Relaxed structures: Ge0.875Sn0.125/Si0.25Ge0.75 on Si0.25Ge0.75(001)

Each layer is strained to the substrate's lattice, and an alloy is one quasirandom cell.

A superlattice of the two layers (Ge81Si10Sn5), relaxed in r2SCAN:
96
Lattice="7.9139 0 0 0 7.9139 0 0 0 34.4406" pbc="T T T"
Ge 3.971 0.023 0.789
Ge 3.982 3.93 0.764
Ge 7.89 3.986 0.751
Ge 7.906 7.878 0.777
Ge 1.969 3.985 2.137
Ge 5.948 3.96 2.226
Ge 1.971 7.882 2.198
Ge 5.95 7.9 2.233
Ge 1.894 2.006 3.519
Ge 6.026 1.974 3.635
Ge 2 5.901 3.643
Ge 5.92 5.928 3.691
Ge 0.057 1.999 5.085
Sn 3.907 1.994 5.096
Ge 0.026 5.91 5.072
Ge 3.936 5.901 5.146
Ge 0.106 7.9 6.462
Ge 0.03 3.969 6.558
Ge 3.831 7.834 6.593
Ge 3.941 4.014 6.688
Sn 5.965 0.05 7.994
Ge 5.98 3.933 8.013
Ge 1.946 3.99 8.096
Ge 1.927 7.871 8.082
Ge 1.896 1.973 9.469
Ge 6.035 2.076 9.545
Ge 1.953 5.932 9.598
Sn 5.933 5.866 9.692
Ge 0.03 2.002 11.04
Sn 3.944 1.997 11.044
Ge 0.106 5.922 11.148
Ge 3.83 5.917 11.166
Ge 0.025 0.011 12.502
Ge 0.051 3.954 12.542
Ge 3.933 7.856 12.611
Ge 3.907 4.014 12.654
Ge 1.943 0 14.015
Ge 5.971 3.994 13.966
Ge 5.97 7.879 13.959
Ge 1.94 3.962 14.071
Ge 6.016 1.977 15.333
Ge 1.894 1.965 15.434
Ge 5.963 5.94 15.459
Ge 1.951 5.953 15.486
Sn 3.987 1.975 16.909
Ge 7.881 1.971 16.889
Ge 3.964 5.945 16.891
Ge 7.907 5.948 16.931
Ge 7.901 3.95 18.329
Ge 7.893 0.012 18.357
Ge 3.97 4.053 18.409
Ge 3.977 7.822 18.425
Ge 1.958 3.965 19.773
Ge 5.958 4.001 19.811
Ge 1.965 7.909 19.788
Ge 5.95 7.875 19.846
Ge 2.001 1.986 21.213
Ge 5.913 1.995 21.22
Ge 1.945 5.931 21.203
Si 5.966 5.923 21.23
Ge -0.001 1.985 22.642
Si 3.958 2.012 22.607
Ge 3.975 5.903 22.571
Ge 7.893 5.929 22.645
Ge 3.965 0.019 23.95
Si 3.937 3.942 23.974
Si 0.018 3.963 24.02
Si 7.907 7.909 23.997
Si 1.988 3.96 25.329
Ge 5.924 3.983 25.356
Ge 1.962 7.91 25.352
Ge 5.953 7.887 25.383
Ge 1.977 2.012 26.734
Ge 5.939 1.985 26.762
Ge 2.006 5.901 26.75
Si 5.911 5.928 26.774
Si 3.979 5.928 28.131
Ge 7.893 5.921 28.145
Ge 0.004 1.992 28.174
Ge 3.955 1.984 28.16
Ge 3.968 3.99 29.548
Ge 3.958 7.879 29.531
Ge 7.907 3.961 29.601
Ge 0.002 7.908 29.572
Ge 1.998 3.96 30.987
Ge 5.92 3.978 31.015
Ge 1.995 7.906 30.977
Ge 5.922 7.888 30.983
Ge 2.015 1.973 32.416
Ge 5.903 1.965 32.413
Ge 1.994 5.936 32.403
Si 5.924 5.943 32.378
Si 3.965 1.969 33.824
Ge 7.911 1.968 33.814
Ge 3.999 5.942 33.805
Ge 7.876 5.94 33.751
